Relaxed structures from a DFT study of Ru on Mo's site at the 1/2⟨111⟩ edge dislocation in Mo (Im-3m)

They can include metastable forms and reference structures, such as a clean host or a free molecule. Learned potentials proposed many of the starting structures, and made any amorphous part.

The defect in the dipole's cell (Mo608Ru), relaxed in PBEsol with the first 428 atoms held:
609
Lattice="39.4671 0 0 0.48 30.9928 -2.5555 0 0 7.6665" pbc="T T T"
Mo 0.737 15.525 -1.279
Mo 19.166 15.548 -1.276
Mo 3.352 15.666 -1.283
Mo 16.553 15.688 -1.271
Mo 5.978 15.79 -1.285
Mo 13.926 15.808 -1.269
Mo 8.623 15.868 -1.281
Mo 11.278 15.875 -1.274
Mo 3.249 20.169 -1.292
Mo 16.651 20.191 -1.264
Mo 5.921 20.255 -1.288
Mo 8.605 20.305 -1.281
Mo 11.294 20.31 -1.274
Mo 13.979 20.27 -1.267
Mo 19.516 24.539 -1.283
Mo 39.84 24.508 -1.276
Mo 3.116 24.606 -1.279
Mo 16.776 24.633 -1.279
Mo 5.853 24.684 -1.278
Mo 8.585 24.732 -1.278
Mo 11.314 24.739 -1.277
Mo 14.043 24.704 -1.277
Mo 22.545 28.731 -1.287
Mo 36.798 28.696 -1.271
Mo 39.632 28.833 -1.274
Mo 19.711 28.874 -1.284
Mo 2.982 28.958 -1.275
Mo 16.897 29.002 -1.282
Mo 5.782 29.067 -1.276
Mo 8.563 29.141 -1.276
Mo 14.105 29.103 -1.283
Mo 11.332 29.156 -1.281
Mo 7.921 9.15 -0.061
Mo 0.536 0.027 -0.001
Mo 17.433 0.123 -0.001
Mo 3.369 0.162 -0.002
Mo 6.193 0.287 -0.003
Mo 14.602 0.259 -0.001
Mo 8.998 0.365 -0.001
Mo 11.792 0.355 -0.001
Mo 26 4.092 0.002
Mo 28.751 4.053 -0.001
Mo 31.499 4.063 -0.003
Mo 34.255 4.121 -0.004
Mo 23.237 4.174 0.003
Mo 37.024 4.211 -0.005
Mo 0.342 4.321 -0.009
Mo 20.457 4.281 0.006
Mo 3.151 4.448 -0.015
Mo 17.654 4.41 0.012
Mo 6.005 4.602 -0.018
Mo 14.806 4.567 0.015
Mo 11.882 4.737 0
Mo 8.942 4.756 -0.001
Mo 26.061 8.509 -0.007
Mo 28.769 8.474 -0.003
Mo 31.477 8.481 0.001
Mo 34.185 8.527 0.005
Mo 23.36 8.578 -0.009
Mo 36.887 8.604 0.007
Mo 20.668 8.673 -0.008
Mo 39.581 8.703 0.005
Mo 2.783 8.817 0
Mo 17.996 8.785 -0.003
Mo 15.368 8.926 0.015
Mo 5.402 8.957 -0.021
Mo 10.372 9.237 0.008
Mo 20.845 13.179 -0.012
Mo 39.395 13.207 0.009
Mo 2.541 13.349 0.006
Mo 18.233 13.32 -0.008
Mo 5.145 13.5 0.004
Mo 15.631 13.474 -0.004
Mo 7.76 13.626 0.002
Mo 13.021 13.609 -0.001
Mo 10.391 13.67 0
Mo 2.426 17.883 -0.013
Mo 18.353 17.864 0.012
Mo 5.066 17.995 -0.012
Mo 15.719 17.981 0.014
Mo 7.724 18.072 -0.007
Mo 10.396 18.096 0.002
Mo 13.065 18.064 0.01
Mo 2.286 22.367 -0.008
Mo 15.813 22.448 0.007
Mo 18.508 22.36 0.006
Mo 4.986 22.452 -0.007
Mo 7.693 22.509 -0.004
Mo 10.401 22.529 0.001
Mo 13.109 22.507 0.004
Mo 21.483 26.634 -0.013
Mo 38.8 26.642 0.008
Mo 2.124 26.756 0.004
Mo 18.688 26.756 -0.007
Mo 4.898 26.854 0.002
Mo 7.657 26.924 0.001
Mo 10.407 26.95 0
Mo 13.156 26.926 -0.003
Mo 15.914 26.857 -0.004
Mo 30.145 30.628 -0.002
Mo 27.348 30.669 -0.003
Mo 32.944 30.681 0
Mo 24.531 30.783 -0.001
Mo 35.763 30.797 -0.001
Mo 21.696 30.924 -0.001
Mo 38.594 30.931 -0.001
Mo 12.836 9.119 0.058
Mo 4.847 6.682 1.25
Mo 7.726 6.818 1.226
Mo 30.587 1.847 1.276
Mo 25.041 1.926 1.281
Mo 27.819 1.855 1.279
Mo 33.362 1.905 1.274
Mo 22.242 2.038 1.281
Mo 36.157 2.006 1.274
Mo 38.969 2.127 1.272
Mo 19.421 2.17 1.283
Mo 2.33 2.26 1.269
Mo 16.58 2.319 1.285
Mo 5.179 2.408 1.269
Mo 8.033 2.543 1.271
Mo 13.721 2.477 1.281
Mo 10.875 2.571 1.279
Mo 25.12 6.316 1.276
Mo 27.85 6.268 1.276
Mo 30.578 6.262 1.276
Mo 33.309 6.298 1.277
Mo 22.385 6.396 1.278
Mo 36.044 6.367 1.277
Mo 19.643 6.496 1.283
Mo 38.785 6.46 1.275
Mo 2.066 6.567 1.267
Mo 16.886 6.612 1.296
Mo 14.068 6.742 1.31
Mo 11.056 6.852 1.3
Mo 22.534 10.842 1.262
Mo 38.594 10.906 1.29
Mo 1.764 11.03 1.288
Mo 19.887 10.957 1.265
Mo 17.268 11.093 1.27
Mo 4.369 11.178 1.281
Mo 14.681 11.264 1.281
Mo 6.945 11.353 1.271
Mo 12.107 11.42 1.286
Mo 9.524 11.462 1.274
Mo 1.608 15.573 1.275
Mo 17.425 15.642 1.284
Mo 4.225 15.71 1.271
Mo 6.857 15.822 1.271
Mo 14.804 15.772 1.287
Mo 9.509 15.879 1.276
Mo 12.163 15.86 1.284
Mo 1.477 20.097 1.264
Mo 4.138 20.201 1.263
Mo 14.872 20.248 1.29
Mo 17.538 20.157 1.291
Mo 6.814 20.276 1.27
Mo 9.502 20.311 1.276
Mo 12.19 20.302 1.284
Mo 1.288 24.542 1.279
Mo 4.029 24.635 1.277
Mo 17.689 24.604 1.276
Mo 6.765 24.704 1.276
Mo 9.495 24.739 1.278
Mo 12.223 24.732 1.278
Mo 14.953 24.684 1.278
Mo 23.495 28.68 1.269
Mo 37.745 28.743 1.284
Mo 20.653 28.828 1.27
Mo 1.106 28.876 1.282
Mo 3.917 28.997 1.28
Mo 17.833 28.961 1.272
Mo 6.712 29.097 1.28
Mo 12.255 29.145 1.275
Mo 15.033 29.074 1.272
Mo 9.486 29.154 1.278
Mo 37.95 4.246 2.55
Mo 1.275 4.361 2.545
Mo 4.096 4.495 2.539
Mo 6.971 4.659 2.537
Mo 26.964 8.493 2.55
Mo 21.564 8.639 2.547
Mo 24.26 8.552 2.547
Mo 6.254 9.014 2.521
Mo 8.748 9.203 2.507
Mo 19.102 13.271 2.546
Mo 3.303 17.923 2.542
Mo 5.95 18.025 2.544
Mo 3.185 22.398 2.547
Mo 5.887 22.475 2.549
Mo 19.617 26.718 2.547
Mo 1.48 0.072 2.554
Mo 18.378 0.075 2.554
Mo 4.312 0.206 2.554
Mo 15.544 0.216 2.554
Mo 7.13 0.321 2.553
Mo 12.727 0.331 2.556
Mo 9.93 0.373 2.554
Mo 24.16 4.143 2.558
Mo 26.917 4.074 2.557
Mo 29.666 4.051 2.554
Mo 32.417 4.078 2.552
Mo 35.176 4.148 2.552
Mo 21.386 4.243 2.561
Mo 18.592 4.365 2.566
Mo 15.761 4.51 2.57
Mo 12.871 4.684 2.567
Mo 9.923 4.78 2.555
Mo 29.671 8.472 2.554
Mo 32.38 8.492 2.558
Mo 35.087 8.55 2.561
Mo 37.787 8.635 2.562
Mo 1.008 8.739 2.56
Mo 18.882 8.746 2.551
Mo 3.665 8.86 2.552
Mo 16.235 8.876 2.562
Mo 13.665 9.045 2.599
Mo 11.18 9.222 2.593
Mo 0.801 13.253 2.564
Mo 3.409 13.399 2.561
Mo 16.498 13.422 2.551
Mo 6.015 13.547 2.559
Mo 13.892 13.569 2.553
Mo 8.635 13.652 2.557
Mo 11.269 13.661 2.556
Mo 16.6 17.945 2.569
Mo 13.952 18.041 2.567
Mo 8.614 18.086 2.55
Mo 11.287 18.092 2.56
Mo 16.712 22.421 2.562
Mo 8.596 22.52 2.553
Mo 11.304 22.526 2.557
Mo 14.012 22.491 2.56
Mo 39.732 26.682 2.562
Mo 3.05 26.791 2.558
Mo 16.837 26.826 2.55
Mo 5.819 26.882 2.557
Mo 8.574 26.938 2.556
Mo 11.323 26.948 2.554
Mo 14.074 26.907 2.552
Mo 28.282 30.645 2.554
Mo 31.076 30.636 2.555
Mo 25.472 30.74 2.554
Mo 33.881 30.716 2.556
Mo 36.706 30.841 2.555
Mo 22.642 30.876 2.555
Mo 39.539 30.976 2.555
Mo 28.742 1.844 3.833
Mo 25.969 1.896 3.836
Mo 31.511 1.86 3.83
Mo 34.292 1.935 3.829
Mo 23.177 1.997 3.836
Mo 37.092 2.045 3.829
Mo 20.364 2.124 3.837
Mo 0.443 2.17 3.827
Mo 3.277 2.308 3.824
Mo 17.53 2.267 3.84
Mo 14.674 2.425 3.839
Mo 6.132 2.458 3.825
Mo 8.98 2.568 3.826
Mo 11.822 2.555 3.837
Mo 26.031 6.296 3.831
Mo 28.759 6.262 3.831
Mo 31.488 6.269 3.831
Mo 34.22 6.318 3.832
Mo 23.297 6.366 3.832
Mo 36.957 6.397 3.832
Mo 0.233 6.494 3.828
Mo 20.558 6.461 3.835
Mo 2.987 6.605 3.816
Mo 17.809 6.572 3.845
Mo 5.788 6.724 3.801
Mo 8.73 6.847 3.791
Mo 36.823 10.834 3.845
Mo 20.767 10.916 3.819
Mo 39.476 10.945 3.845
Mo 18.138 11.045 3.824
Mo 2.636 11.076 3.842
Mo 5.231 11.236 3.833
Mo 15.54 11.203 3.832
Mo 7.805 11.399 3.826
Mo 12.967 11.376 3.841
Mo 10.387 11.468 3.835
Mo 2.48 15.62 3.828
Mo 18.296 15.595 3.837
Mo 15.679 15.732 3.841
Mo 5.101 15.752 3.825
Mo 7.739 15.848 3.828
Mo 13.045 15.837 3.841
Mo 10.394 15.881 3.835
Mo 2.362 20.134 3.819
Mo 18.423 20.121 3.846
Mo 5.028 20.23 3.821
Mo 15.762 20.221 3.846
Mo 7.709 20.293 3.827
Mo 10.398 20.313 3.834
Mo 13.085 20.288 3.841
Mo 2.202 24.575 3.833
Mo 18.602 24.572 3.83
Mo 4.942 24.661 3.832
Mo 7.675 24.72 3.832
Mo 10.405 24.741 3.833
Mo 13.133 24.72 3.833
Mo 15.864 24.66 3.832
Mo 35.848 28.646 3.84
Mo 21.598 28.781 3.825
Mo 38.689 28.789 3.839
Mo 2.045 28.918 3.836
Mo 18.771 28.919 3.827
Mo 4.851 29.034 3.835
Mo 15.964 29.04 3.828
Mo 7.638 29.122 3.835
Mo 13.179 29.128 3.829
Mo 10.409 29.159 3.832
Mo 15.018 6.695 3.86
Mo 12.106 6.833 3.881
Mo 19.324 0.027 5.11
Mo 2.425 0.117 5.11
Mo 5.254 0.248 5.109
Mo 16.488 0.17 5.109
Mo 8.065 0.348 5.109
Mo 13.663 0.298 5.111
Mo 10.86 0.369 5.109
Mo 25.081 4.116 5.113
Mo 27.834 4.061 5.111
Mo 30.582 4.054 5.108
Mo 33.335 4.097 5.107
Mo 22.313 4.207 5.115
Mo 36.099 4.179 5.106
Mo 19.526 4.322 5.119
Mo 38.878 4.283 5.103
Mo 2.211 4.403 5.099
Mo 5.047 4.546 5.093
Mo 16.71 4.458 5.126
Mo 13.843 4.626 5.127
Mo 7.948 4.712 5.099
Mo 10.895 4.772 5.108
Mo 25.16 8.528 5.103
Mo 27.866 8.482 5.106
Mo 30.574 8.474 5.11
Mo 33.283 8.508 5.114
Mo 22.462 8.607 5.102
Mo 35.988 8.576 5.117
Mo 19.774 8.708 5.104
Mo 38.685 8.668 5.117
Mo 1.898 8.776 5.114
Mo 17.114 8.829 5.112
Mo 4.54 8.907 5.101
Mo 14.512 8.981 5.139
Mo 7.095 9.082 5.061
Mo 9.574 9.234 5.087
Mo 19.972 13.224 5.099
Mo 38.521 13.163 5.121
Mo 1.672 13.3 5.119
Mo 4.277 13.45 5.115
Mo 17.365 13.37 5.104
Mo 14.762 13.523 5.107
Mo 6.886 13.59 5.114
Mo 12.146 13.64 5.111
Mo 9.513 13.667 5.112
Mo 1.55 17.84 5.099
Mo 17.478 17.906 5.124
Mo 4.184 17.96 5.098
Mo 14.837 18.013 5.123
Mo 6.836 18.051 5.101
Mo 9.504 18.094 5.109
Mo 12.177 18.081 5.118
Mo 1.388 22.334 5.103
Mo 4.085 22.426 5.103
Mo 17.611 22.392 5.118
Mo 6.79 22.494 5.105
Mo 9.499 22.527 5.11
Mo 12.207 22.519 5.113
Mo 14.913 22.471 5.117
Mo 1.196 26.72 5.116
Mo 20.548 26.677 5.101
Mo 3.974 26.824 5.113
Mo 17.761 26.792 5.105
Mo 6.739 26.905 5.112
Mo 9.491 26.947 5.111
Mo 12.239 26.94 5.108
Mo 14.993 26.884 5.107
Mo 29.214 30.631 5.111
Mo 26.411 30.701 5.109
Mo 32.009 30.654 5.112
Mo 23.587 30.829 5.11
Mo 34.821 30.755 5.111
Mo 37.65 30.886 5.111
Mo 20.75 30.972 5.11
Mo 12.011 9.179 5.168
Mo 6.746 6.771 6.35
Mo 29.665 1.842 6.388
Mo 26.895 1.872 6.391
Mo 32.435 1.88 6.385
Mo 24.11 1.959 6.391
Mo 35.223 1.969 6.385
Mo 21.304 2.08 6.392
Mo 38.03 2.085 6.383
Mo 1.385 2.214 6.382
Mo 18.477 2.218 6.394
Mo 4.227 2.357 6.38
Mo 15.628 2.372 6.396
Mo 7.084 2.505 6.384
Mo 12.77 2.521 6.391
Mo 9.927 2.575 6.386
Mo 24.209 6.34 6.387
Mo 26.94 6.28 6.386
Mo 29.668 6.26 6.387
Mo 32.398 6.281 6.387
Mo 35.132 6.341 6.387
Mo 21.472 6.427 6.389
Mo 37.871 6.428 6.387
Mo 1.149 6.53 6.381
Mo 18.727 6.533 6.397
Mo 3.913 6.644 6.367
Mo 15.956 6.653 6.412
Mo 13.098 6.794 6.433
Mo 9.837 6.851 6.375
Mo 21.649 10.878 6.373
Mo 37.71 10.868 6.401
Mo 0.888 10.987 6.401
Mo 19.011 11 6.377
Mo 3.505 11.125 6.396
Mo 16.403 11.146 6.383
Mo 6.089 11.297 6.385
Mo 13.826 11.325 6.396
Mo 8.665 11.438 6.381
Mo 11.248 11.452 6.396
Ru 29.687 19.508 -1.283
Mo 27.092 19.628 -1.297
Mo 32.282 19.603 -1.264
Mo 24.531 19.798 -1.284
Mo 34.843 19.767 -1.275
Mo 37.433 19.927 -1.287
Mo 21.937 19.954 -1.272
Mo 0.596 20.057 -1.291
Mo 19.306 20.083 -1.266
Mo 27.973 24.156 -1.325
Mo 25.06 24.303 -1.308
Mo 22.266 24.426 -1.293
Mo 37.085 24.398 -1.263
Mo 28.252 28.445 -1.283
Mo 31.095 28.432 -1.274
Mo 33.942 28.543 -1.273
Mo 25.401 28.573 -1.285
Mo 31.338 24.139 -1.24
Mo 34.282 24.276 -1.248
Mo 26.409 21.949 -0.054
Mo 28.786 12.912 -0.007
Mo 31.458 12.917 0.003
Mo 26.119 12.959 -0.014
Mo 34.121 12.979 0.009
Mo 23.473 13.056 -0.015
Mo 36.768 13.08 0.011
Mo 28.798 17.327 0.006
Mo 26.184 17.436 -0.007
Mo 31.422 17.37 -0.013
Mo 34.054 17.457 -0.003
Mo 23.576 17.578 0
Mo 36.662 17.604 -0.005
Mo 20.97 17.728 0.006
Mo 39.27 17.75 -0.01
Mo 28.882 21.788 -0.041
Mo 31.318 21.768 0.039
Mo 33.812 21.992 0.039
Mo 23.839 22.123 -0.012
Mo 36.406 22.142 0.004
Mo 21.191 22.254 0.002
Mo 39.064 22.263 -0.006
Mo 30.153 26.22 -0.003
Mo 27.204 26.314 -0.014
Mo 33.1 26.34 0.015
Mo 24.314 26.488 -0.016
Mo 35.977 26.507 0.014
Mo 27.978 19.581 1.224
Mo 26.008 24.253 1.242
Mo 27.882 10.699 1.27
Mo 30.57 10.691 1.277
Mo 33.258 10.726 1.284
Mo 25.201 10.754 1.264
Mo 35.934 10.802 1.289
Mo 27.907 15.134 1.275
Mo 30.562 15.127 1.277
Mo 25.27 15.231 1.266
Mo 33.209 15.188 1.278
Mo 35.845 15.293 1.285
Mo 22.647 15.357 1.27
Mo 38.463 15.43 1.28
Mo 20.036 15.5 1.277
Mo 30.548 19.543 1.294
Mo 33.118 19.646 1.292
Mo 25.395 19.734 1.269
Mo 35.699 19.825 1.275
Mo 22.805 19.905 1.28
Mo 20.186 20.042 1.288
Mo 38.308 19.973 1.267
Mo 29.027 24.159 1.26
Mo 32.339 24.175 1.322
Mo 35.226 24.32 1.305
Mo 23.19 24.387 1.257
Mo 38.006 24.436 1.287
Mo 20.431 24.503 1.271
Mo 29.2 28.429 1.274
Mo 26.354 28.522 1.272
Mo 32.041 28.457 1.282
Mo 34.895 28.593 1.284
Mo 27.008 12.94 2.543
Mo 24.354 13.022 2.541
Mo 21.719 13.136 2.542
Mo 37.53 17.654 2.548
Mo 0.676 17.795 2.545
Mo 29.7 21.759 2.543
Mo 27.239 21.876 2.491
Mo 24.707 22.073 2.534
Mo 0.491 22.3 2.549
Mo 25.272 26.429 2.539
Mo 22.421 26.588 2.541
Mo 29.677 12.903 2.552
Mo 32.347 12.933 2.562
Mo 35.005 13.01 2.564
Mo 37.646 13.12 2.567
Mo 29.681 17.337 2.553
Mo 27.057 17.398 2.552
Mo 32.308 17.381 2.554
Mo 24.444 17.526 2.554
Mo 34.925 17.502 2.553
Mo 21.841 17.679 2.56
Mo 19.228 17.819 2.565
Mo 32.148 21.846 2.616
Mo 34.667 22.045 2.578
Mo 22.079 22.214 2.554
Mo 37.287 22.186 2.555
Mo 19.406 22.326 2.561
Mo 31.133 26.245 2.553
Mo 28.191 26.266 2.554
Mo 34.065 26.396 2.57
Mo 36.923 26.555 2.568
Mo 26.093 10.731 3.821
Mo 28.778 10.692 3.828
Mo 31.467 10.697 3.834
Mo 34.151 10.748 3.842
Mo 23.422 10.809 3.818
Mo 28.795 15.13 3.828
Mo 31.452 15.126 3.83
Mo 26.152 15.201 3.827
Mo 34.092 15.215 3.84
Mo 23.52 15.312 3.823
Mo 36.719 15.337 3.838
Mo 20.906 15.452 3.829
Mo 39.333 15.478 3.833
Mo 28.825 19.556 3.809
Mo 26.256 19.672 3.814
Mo 33.98 19.704 3.839
Mo 23.673 19.854 3.833
Mo 36.566 19.878 3.827
Mo 21.061 19.999 3.841
Mo 39.183 20.016 3.821
Mo 26.987 24.2 3.79
Mo 30.216 24.156 3.836
Mo 24.119 24.346 3.806
Mo 21.347 24.466 3.823
Mo 38.924 24.473 3.839
Mo 30.148 28.426 3.834
Mo 27.304 28.478 3.829
Mo 32.99 28.496 3.837
Mo 24.448 28.626 3.825
Mo 31.395 19.564 3.879
Mo 33.322 24.226 3.87
Mo 36.159 24.36 3.854
Mo 27.896 12.921 5.101
Mo 30.567 12.91 5.111
Mo 25.236 12.989 5.096
Mo 33.236 12.95 5.119
Mo 35.887 13.043 5.121
Mo 22.595 13.095 5.096
Mo 30.564 17.321 5.1
Mo 27.942 17.383 5.119
Mo 33.182 17.415 5.113
Mo 25.314 17.479 5.109
Mo 22.709 17.629 5.113
Mo 35.794 17.553 5.107
Mo 38.4 17.703 5.103
Mo 20.101 17.775 5.119
Mo 28.07 21.797 5.056
Mo 30.512 21.776 5.131
Mo 25.567 22.022 5.074
Mo 35.533 22.095 5.122
Mo 22.961 22.17 5.105
Mo 38.174 22.227 5.107
Mo 20.3 22.29 5.115
Mo 29.179 26.23 5.115
Mo 32.124 26.285 5.119
Mo 26.233 26.371 5.094
Mo 23.366 26.54 5.095
Mo 35.026 26.455 5.125
Mo 37.863 26.599 5.122
Mo 32.979 21.913 5.167
Mo 26.987 10.713 6.379
Mo 29.674 10.689 6.386
Mo 32.363 10.71 6.393
Mo 24.31 10.779 6.374
Mo 35.044 10.772 6.399
Mo 29.678 15.124 6.385
Mo 27.029 15.167 6.379
Mo 32.33 15.157 6.393
Mo 24.394 15.269 6.378
Mo 34.97 15.251 6.395
Mo 21.777 15.404 6.382
Mo 37.591 15.384 6.393
